Relaxed structures from a DFT study of these cases:
- a Si dangling bond (backed by three Si, a model of the Pb1 centre) with B in place of the Si near the interface of SiO2 on Si(001)
- a Si dangling bond (backed by three Si, a model of the Pb1 centre) near the interface of SiO2 on Si(001)

They can include metastable forms and reference structures, such as a clean host or a free molecule. Learned potentials proposed many of the starting structures, and made any amorphous part.

A periodic cell (BH5O86Si165, charge -1, net moment 1 μB), relaxed in HSE06:
257
Lattice="12.1738 0 0 0 12.1738 0 -0.3008 0.1299 29.8115" pbc="T T T"
O 0.969 8.337 0.033
O 5.99 6.114 0.139
O 3.836 1.353 0.271
Si 9.17 11.203 0.288
Si 2.467 8.946 0.431
Si 2.284 0.908 0.585
O 10.354 10.119 0.566
Si 5.346 1.831 0.729
Si 4.516 5.552 0.656
Si 7.455 6.728 0.714
Si 11.718 7.708 0.656
Si 11.904 3.914 0.768
Si 9.546 3.312 0.92
O 9.815 0.35 0.997
B 7.378 10.65 1.045
Si 2.346 10.97 1.722
Si 3.544 7.343 1.846
Si 7.205 8.806 1.849
Si 6.229 12.089 1.839
Si 1.126 2.436 1.971
Si 8.419 5.031 2.043
Si 12.104 5.887 1.996
Si 10.886 9.442 1.964
Si 4.864 3.7 2.061
Si 9.635 1.402 2.225
Si 4.247 11.553 3.118
Si 5.383 8.068 3.202
Si 0.521 10.414 3.18
Si 2.947 3.146 3.312
Si 1.777 6.651 3.266
Si 9.013 9.091 3.348
Si 7.78 0.688 3.436
Si 11.575 1.778 3.444
Si 6.66 4.307 3.413
Si 10.257 5.568 3.404
Si 3.584 1.214 4.535
Si 6.013 6.22 4.613
Si 1.136 8.554 4.555
Si 4.765 9.812 4.631
Si 10.888 3.681 4.689
Si 2.384 4.923 4.718
Si 8.45 10.973 4.67
Si -0.04 12.115 4.727
Si 7.222 2.499 4.785
Si 9.663 7.354 4.777
Si 1.806 0.615 5.995
Si 5.347 1.85 6.011
Si 0.536 4.31 6.038
Si 4.226 5.554 6.018
Si 11.535 7.975 6.028
Si 2.945 9.164 5.973
Si 6.607 10.378 6.013
Si 10.266 11.562 6.048
Si 9.077 3.083 6.078
Si 7.811 6.741 6.06
Si 5.994 0.033 7.37
Si 9.681 1.237 7.393
Si 1.161 2.457 7.352
Si 4.789 3.694 7.364
Si 8.439 4.91 7.411
Si -0.058 6.138 7.388
Si 3.579 7.362 7.373
Si 7.214 8.567 7.405
Si 10.889 9.764 7.418
Si 2.367 10.976 7.372
Si 7.831 0.647 8.725
Si 11.509 1.865 8.729
Si 2.97 3.091 8.724
Si 6.609 4.277 8.749
Si 10.281 5.529 8.742
Si 1.766 6.729 8.741
Si 4.181 11.585 8.738
Si 5.399 7.945 8.762
Si 9.051 9.15 8.767
Si 0.541 10.404 8.75
Si -0.067 0.063 10.107
Si 3.569 1.257 10.079
Si 7.239 2.465 10.104
Si 10.908 3.698 10.094
Si 2.382 4.903 10.103
Si 5.995 6.097 10.123
Si 9.647 7.31 10.127
Si 1.132 8.555 10.08
Si 4.791 9.775 10.105
Si 8.442 11.005 10.09
Si 5.398 1.852 11.436
Si 11.488 7.933 11.446
Si 2.955 9.143 11.431
Si 6.616 10.404 11.449
Si 10.265 11.635 11.444
Si 1.753 0.671 11.469
Si 9.071 3.107 11.452
Si 0.575 4.281 11.461
Si 4.178 5.498 11.509
Si 7.823 6.68 11.497
Si 6.002 0.057 12.816
Si 9.684 1.304 12.811
Si 4.811 3.642 12.84
Si -0.028 6.106 12.796
Si 3.537 7.35 12.84
Si 7.193 8.554 12.769
Si 10.839 9.775 12.753
Si 2.337 10.968 12.752
Si 1.191 2.489 12.883
Si 8.452 4.865 12.906
Si 5.38 7.983 14.146
Si 8.994 9.206 14.098
Si 0.506 10.329 14.076
Si 4.144 11.56 14.113
Si 7.833 0.756 14.152
Si 11.5 1.905 14.202
Si 10.362 5.512 14.172
Si 1.742 6.698 14.236
Si 3.054 3.017 14.279
Si 6.583 4.227 14.268
Si 9.722 7.408 15.41
Si 8.375 11.07 15.421
Si -0.095 12.154 15.408
Si 5.983 6.169 15.472
Si 1.058 8.547 15.543
Si 4.777 9.79 15.524
Si 3.592 1.102 15.615
Si 10.929 3.715 15.629
Si 2.504 4.896 15.595
Si 7.149 2.396 15.742
Si 7.948 6.602 16.633
Si 10.288 11.429 16.707
Si 1.78 0.101 16.797
Si 2.841 9.355 16.799
Si 6.441 10.931 16.754
Si 8.89 3.564 16.877
Si 0.689 4.313 16.928
Si 11.254 8.454 16.864
Si 5.533 1.044 16.992
Si 4.314 5.577 16.997
O 8.303 5.077 17.112
O 10.744 9.949 17.235
O 2.332 10.82 17.304
O 0.403 5.758 17.619
H 4.802 4.353 17.699
H 10.045 0.133 17.883
O 7.852 7.637 17.892
O 3.091 8.423 18.138
O 6.878 10.16 18.149
O 1.275 0.753 18.201
O 1.059 3.33 18.18
O 9.217 3.113 18.418
O 11.336 7.826 18.37
Si 4.159 7.3 18.638
Si 11.703 6.338 18.842
Si 7.035 8.685 18.798
O 10.371 5.456 19.004
O 5.551 8.069 18.955
Si 1.585 2.079 19.05
Si 4.605 1.324 19.211
O 3.196 2.173 19.257
Si 9.661 4.138 19.6
O 4.312 12.007 19.818
O 3.727 6.713 20.114
O 5.643 2.091 20.192
O 0.4 6.343 20.18
O 7.841 8.842 20.185
O 0.768 1.966 20.446
O 8.397 4.63 20.447
O 10.741 3.381 20.491
H 2.116 11.011 20.611
O 6.077 5.731 20.806
O 8.006 1.459 21.149
H 2.407 7.939 21.074
Si 3.45 11.389 21.071
O 10.585 0.858 21.199
Si 11.527 2.184 21.202
O 8.716 11.144 21.178
Si 4.699 6.351 21.381
Si 6.545 2.016 21.532
Si 7.265 4.919 21.536
Si 8.11 9.69 21.536
Si 9.109 0.428 21.726
Si 0.526 6.963 21.661
O 1.717 8.046 21.734
O 4.192 10.098 21.697
O 11.321 7.691 22.048
O 6.704 3.515 22.111
O 3.342 0.352 22.219
O 5.031 7.694 22.199
O 3.993 5.226 22.294
O 6.702 9.799 22.301
O 9.167 9.001 22.519
O 0.755 5.705 22.647
Si 5.217 9.248 22.596
O 5.845 1.079 22.658
O 11.773 2.659 22.726
O 7.772 5.816 22.782
Si 4.321 1.139 23.229
O 3.883 2.685 23.177
O 9.944 4.54 23.227
Si 10.38 8.235 23.227
O 9.027 0.503 23.342
Si 3.862 4.237 23.57
Si 10.991 3.494 23.872
Si 8.948 5.634 23.88
O 9.75 7.014 24.087
Si 1.06 5.317 24.176
O 11.259 9.15 24.234
O 4.977 9.419 24.192
O 2.439 4.511 24.26
O 11.313 0.242 24.497
O 4.232 0.458 24.698
Si 9.854 0.909 24.668
O -0.1 4.327 24.732
O 5.027 4.529 24.657
O 10.102 2.503 24.779
O 1.139 6.666 25.038
O 1.698 11.986 24.995
O 4.779 7.056 25.136
O 8.388 5.127 25.293
Si 5.421 8.502 25.46
O 7.044 8.49 25.606
Si 0.226 12.147 25.646
Si 11.158 9.371 25.848
Si 3.086 12.274 25.789
Si 4.93 5.62 25.852
O 9.138 0.411 26.003
O 9.568 9.424 26.099
O -0.252 10.735 26.314
Si 1.114 7.372 26.49
O 2.247 8.525 26.522
O 0.329 1.298 26.611
O 11.854 8.124 26.63
Si 8.047 9.279 26.62
O 6.264 5.757 26.732
O 3.311 11.001 26.747
O 2.916 1.393 26.753
Si 7.737 5.101 26.77
O 3.666 5.224 26.753
O 7.413 10.764 26.752
O 4.801 8.97 26.881
O 7.437 3.589 27.214
Si 8.234 12.075 27.241
Si 3.314 9.476 27.277
Si 1.572 1.92 27.498
O 1.76 3.542 27.645
O 1.39 6.198 27.588
O 7.253 1.083 27.703
Si 2.487 5.003 27.826
O 8.706 5.911 27.78
O 8.149 8.489 28.015
Si 7.279 2.529 28.417
O 9.107 11.625 28.499
Si 8.724 7.193 28.815
O 1.302 1.205 28.92
O 3.011 9.382 28.86
H -0.167 4.278 29.171
O 5.893 2.585 29.261
O 3.19 5.182 29.271
O 10.26 7.456 29.334
O 8.549 2.835 29.361

A periodic cell (BH5O86Si165, charge -2), relaxed in HSE06:
257
Lattice="12.1738 0 0 0 12.1738 0 -0.3008 0.1299 29.8115" pbc="T T T"
O 0.956 8.336 0.017
O 5.981 6.099 0.115
O 3.823 1.359 0.25
Si 9.176 11.206 0.303
Si 2.452 8.942 0.433
Si 2.276 0.907 0.588
O 10.377 10.135 0.558
Si 5.332 1.823 0.731
Si 4.512 5.547 0.657
Si 7.435 6.723 0.72
Si 11.707 7.71 0.657
Si 11.898 3.915 0.773
Si 9.539 3.32 0.926
O 9.826 0.373 0.97
B 7.41 10.658 1.107
Si 2.343 10.967 1.722
Si 3.537 7.342 1.842
Si 7.186 8.812 1.838
Si 6.225 12.083 1.841
Si 1.121 2.436 1.975
Si 8.418 5.038 2.049
Si 12.098 5.89 1.995
Si 10.878 9.445 1.964
Si 4.863 3.698 2.062
Si 9.629 1.404 2.217
Si 4.243 11.555 3.114
Si 5.377 8.066 3.194
Si 0.516 10.41 3.181
Si 2.946 3.144 3.314
Si 1.772 6.653 3.262
Si 8.992 9.106 3.326
Si 7.775 0.687 3.427
Si 11.567 1.782 3.445
Si 6.658 4.312 3.415
Si 10.255 5.572 3.409
Si 3.587 1.212 4.533
Si 6.015 6.228 4.606
Si 1.135 8.553 4.555
Si 4.765 9.812 4.628
Si 10.889 3.686 4.69
Si 2.385 4.926 4.717
Si 8.44 10.973 4.658
Si -0.045 12.115 4.726
Si 7.227 2.505 4.787
Si 9.668 7.368 4.773
Si 1.806 0.617 5.991
Si 5.352 1.853 6.01
Si 0.538 4.314 6.04
Si 4.231 5.558 6.014
Si 11.537 7.973 6.033
Si 2.946 9.165 5.971
Si 6.605 10.379 6.013
Si 10.256 11.559 6.042
Si 9.081 3.089 6.082
Si 7.816 6.745 6.054
Si 5.995 0.035 7.365
Si 9.682 1.237 7.387
Si 1.167 2.46 7.351
Si 4.796 3.7 7.357
Si 8.449 4.92 7.402
Si -0.053 6.143 7.39
Si 3.583 7.363 7.371
Si 7.213 8.569 7.397
Si 10.888 9.765 7.414
Si 2.369 10.978 7.367
Si 7.832 0.648 8.718
Si 11.51 1.868 8.725
Si 2.978 3.092 8.721
Si 6.616 4.284 8.739
Si 10.285 5.533 8.741
Si 1.773 6.729 8.741
Si 0.542 10.406 8.746
Si 4.181 11.588 8.734
Si 5.404 7.943 8.757
Si 9.049 9.152 8.759
Si -0.063 0.067 10.104
Si 3.575 1.259 10.079
Si 7.243 2.469 10.1
Si 10.912 3.703 10.092
Si 2.392 4.905 10.103
Si 6.001 6.098 10.122
Si 9.65 7.315 10.127
Si 1.136 8.557 10.077
Si 4.795 9.776 10.1
Si 8.445 11.007 10.086
Si 5.405 1.855 11.434
Si 9.075 3.109 11.449
Si 11.492 7.936 11.442
Si 2.961 9.145 11.427
Si 6.62 10.406 11.446
Si 10.268 11.637 11.44
Si 1.758 0.673 11.467
Si 0.581 4.283 11.457
Si 4.187 5.497 11.51
Si 7.828 6.683 11.496
Si 6.009 0.058 12.813
Si 9.691 1.306 12.807
Si 4.817 3.643 12.839
Si -0.022 6.108 12.791
Si 3.544 7.35 12.837
Si 7.197 8.556 12.765
Si 10.846 9.777 12.75
Si 2.343 10.97 12.75
Si 1.198 2.492 12.881
Si 8.459 4.867 12.903
Si 5.386 7.983 14.145
Si 8.999 9.208 14.095
Si 0.512 10.33 14.076
Si 4.151 11.561 14.112
Si 7.84 0.756 14.151
Si 11.508 1.906 14.201
Si 10.37 5.514 14.171
Si 1.747 6.697 14.235
Si 3.062 3.015 14.281
Si 6.59 4.226 14.265
Si 9.728 7.41 15.408
Si 8.382 11.071 15.421
Si -0.088 12.155 15.408
Si 5.991 6.169 15.471
Si 1.065 8.547 15.541
Si 4.783 9.791 15.524
Si 3.596 1.101 15.616
Si 10.935 3.716 15.625
Si 2.51 4.896 15.593
Si 7.158 2.396 15.741
Si 7.956 6.6 16.631
Si 10.295 11.429 16.705
Si 1.787 0.097 16.795
Si 2.847 9.357 16.797
Si 6.447 10.931 16.752
Si 8.897 3.565 16.872
Si 0.694 4.31 16.924
Si 11.26 8.458 16.86
Si 5.541 1.043 16.988
Si 4.321 5.576 16.993
O 8.313 5.079 17.122
O 10.753 9.952 17.246
O 2.336 10.818 17.316
O 0.408 5.751 17.626
H 4.808 4.361 17.713
H 10.052 0.132 17.882
O 7.857 7.633 17.895
O 3.097 8.425 18.14
O 1.279 0.748 18.203
O 1.061 3.329 18.184
O 6.882 10.159 18.152
O 9.227 3.114 18.417
O 11.341 7.826 18.367
Si 4.163 7.299 18.632
Si 11.707 6.339 18.84
Si 7.038 8.683 18.795
Si 1.586 2.076 19.048
O 10.375 5.46 19.018
O 5.555 8.066 18.961
Si 4.609 1.324 19.203
O 3.196 2.169 19.264
Si 9.663 4.139 19.598
O 4.32 12.008 19.82
O 3.727 6.713 20.111
O 5.641 2.092 20.193
O 0.404 6.349 20.181
O 7.842 8.839 20.187
O 0.765 1.964 20.445
O 8.396 4.626 20.447
O 10.735 3.38 20.5
H 2.12 11.011 20.605
O 6.076 5.726 20.808
H 2.405 7.931 21.072
Si 3.453 11.389 21.066
O 10.583 0.855 21.204
O 8.002 1.453 21.151
Si 11.526 2.182 21.202
O 8.718 11.139 21.184
Si 4.698 6.351 21.377
Si 6.542 2.014 21.531
Si 7.265 4.915 21.536
Si 8.108 9.686 21.537
Si 9.108 0.425 21.729
Si 0.525 6.964 21.663
O 1.726 8.036 21.744
O 4.19 10.096 21.695
O 11.323 7.7 22.049
O 6.705 3.511 22.113
O 3.338 0.349 22.218
O 5.033 7.692 22.198
O 3.989 5.226 22.291
O 6.699 9.799 22.301
O 9.161 8.994 22.523
O 0.741 5.703 22.648
Si 5.215 9.247 22.595
O 5.84 1.079 22.659
O 11.773 2.654 22.728
O 7.772 5.813 22.782
Si 4.315 1.138 23.227
O 3.877 2.685 23.174
O 9.938 4.53 23.23
Si 10.378 8.232 23.229
O 9.022 0.501 23.345
Si 3.856 4.237 23.566
Si 10.988 3.487 23.874
Si 8.945 5.628 23.884
O 9.754 7.005 24.085
Si 1.052 5.315 24.177
O 11.252 9.149 24.238
O 4.97 9.417 24.189
O 2.432 4.51 24.253
O 11.308 0.234 24.496
O 4.223 0.458 24.696
Si 9.85 0.902 24.673
O -0.104 4.322 24.735
O 5.019 4.529 24.654
O 10.101 2.495 24.783
O 1.13 6.664 25.037
O 1.691 11.98 24.994
O 4.769 7.055 25.131
O 8.384 5.124 25.296
Si 5.414 8.5 25.459
O 7.036 8.491 25.602
Si 0.22 12.142 25.648
Si 3.079 12.271 25.789
Si 4.921 5.62 25.851
Si 11.149 9.367 25.853
O 9.136 0.402 26.006
O 9.559 9.418 26.1
O -0.259 10.731 26.317
Si 1.108 7.369 26.491
O 2.24 8.522 26.515
O 0.323 1.295 26.608
O 11.847 8.119 26.63
Si 8.037 9.278 26.625
O 3.658 5.222 26.748
O 6.258 5.764 26.723
O 7.405 10.765 26.747
O 3.307 10.995 26.741
O 2.908 1.387 26.753
Si 7.729 5.101 26.774
O 4.792 8.965 26.879
O 7.417 3.59 27.211
Si 8.228 12.071 27.248
Si 3.306 9.472 27.279
Si 1.564 1.916 27.502
O 1.754 3.538 27.636
O 1.385 6.193 27.584
O 7.255 1.087 27.699
Si 2.482 4.997 27.828
O 8.697 5.912 27.781
O 8.134 8.483 28.014
Si 7.27 2.532 28.422
O 9.096 11.611 28.501
Si 8.71 7.191 28.826
O 1.289 1.201 28.919
O 2.997 9.378 28.856
H -0.171 4.272 29.174
O 5.881 2.576 29.258
O 3.183 5.174 29.269
O 10.248 7.462 29.33
O 8.539 2.855 29.358
